Relaxed crystal structures

Hf4C3P (R-3m), relaxed in r2SCAN:
{"group": "R-3m", "cell": {"a": 3.358, "c": 33.846}, "sites": [["Hf", "6c", 0, 0, 0.1146], ["Hf", "6c", 0, 0, 0.3714], ["C", "3a", 0, 0, 0], ["C", "6c", 0, 0, 0.2537], ["P", "3b", 0, 0, 0.5]]}

Hf4NbC5 (R-3m), relaxed in r2SCAN:
{"group": "R-3m", "cell": {"a": 3.256, "c": 39.907}, "sites": [["Hf", "6c", 0, 0, 0.2003], ["Hf", "6c", 0, 0, 0.3992], ["Nb", "3a", 0, 0, 0], ["C", "3b", 0, 0, 0.5], ["C", "6c", 0, 0, 0.0992], ["C", "6c", 0, 0, 0.3015]]}
